Relaxed surfaces of PdGeSe (Pca21)

Miller indices refer to the conventional cell with roughly a = 6.0 Å, b = 6.1 Å, c = 6.0 Å. A slab's termination, or an adsorbate's site, needn't be the most stable one. Unless it was free, the lattice is the bulk crystal's, which may come from another functional.

A (010) slab (8 Ge, 8 Pd and 8 Se atoms), relaxed in r2SCAN+rVV10:
24
Lattice="6.0101 0 0 0 6.0428 0 0 0 24.8241" pbc="T T F"
Se 5.243 0.667 7.052
Se 2.238 2.354 7.052
Pd 2.983 0.002 7.941
Pd 5.988 3.019 7.941
Ge 3.666 3.698 8.5
Ge 0.661 5.366 8.5
Ge 3.759 0.714 10.147
Ge 0.754 2.307 10.147
Pd 0.015 0.033 10.804
Pd 3.02 2.988 10.804
Se 5.346 3.733 11.548
Se 2.341 5.331 11.548
Se 5.346 0.712 13.277
Se 2.341 2.309 13.277
Pd 0.015 3.055 14.02
Pd 3.02 6.009 14.02
Ge 3.759 3.735 14.677
Ge 0.754 5.329 14.677
Ge 3.666 0.676 16.324
Ge 0.661 2.345 16.324
Pd 2.983 3.024 16.884
Pd 5.988 6.04 16.884
Se 5.243 3.689 17.772
Se 2.238 5.376 17.772

A (021) slab (16 Ge, 16 Pd and 16 Se atoms), relaxed in r2SCAN+rVV10 with the first 22 atoms held:
48
Lattice="6.0428 0 0 0 13.4848 0 0 0 27.765" pbc="T T F"
Ge 5.347 4.57 11.782
Ge 0.695 7.948 11.795
Pd 2.963 8.901 12.1
Pd 5.984 2.206 12.194
Se 5.326 9.842 12.453
Se 0.717 13.282 12.588
Ge 3.717 1.891 13.144
Ge 2.326 5.269 13.157
Pd 0.059 6.223 13.462
Pd 3.08 13.013 13.556
Se 3.738 7.163 13.815
Se 2.305 10.603 13.95
Ge 0.695 2.59 14.519
Ge 5.347 12.698 14.506
Pd 2.963 3.544 14.824
Pd 5.984 10.334 14.918
Se 5.326 4.485 15.177
Se 0.717 7.925 15.312
Ge 3.717 10.019 15.868
Ge 2.326 13.397 15.881
Pd 0.059 0.865 16.187
Pd 3.08 7.655 16.28
Se 0.688 11.557 8.244
Se 2.344 8.085 8.345
Pd 2.993 10.477 8.566
Ge 5.285 9.825 9.018
Pd 0.02 7.593 9.487
Se 0.667 5.198 9.782
Se 3.712 12.481 10.145
Ge 3.657 7.271 10.291
Pd 6.002 11.517 10.729
Ge 2.212 10.766 10.832
Pd 3.01 4.926 10.865
Se 2.337 2.51 11.157
Se 3.7 1.82 16.608
Se 2.362 5.151 16.742
Ge 5.307 7.411 17.19
Ge 0.667 10.799 17.299
Pd 5.989 5.099 17.536
Pd 3.048 11.673 17.49
Se 5.414 12.737 17.997
Ge 2.405 8.323 18.55
Ge 3.854 4.725 18.669
Pd 0.011 8.978 18.918
Se 3.786 10.133 19.346
Ge 0.737 6.154 19.54
Pd 3.049 6.545 20.107
Se 5.27 7.348 20.898
